Relaxed crystal structures

MgAl2GeN4 (I-42m), relaxed in PBEsol:
{"group": "I-42m", "cell": {"a": 4.513, "c": 8.716}, "sites": [["Mg", "2a", 0, 0, 0], ["Al", "4d", 0, 0.5, 0.25], ["Ge", "2b", 0, 0, 0.5], ["N", "8i", 0.2318, 0.2318, 0.3686]]}
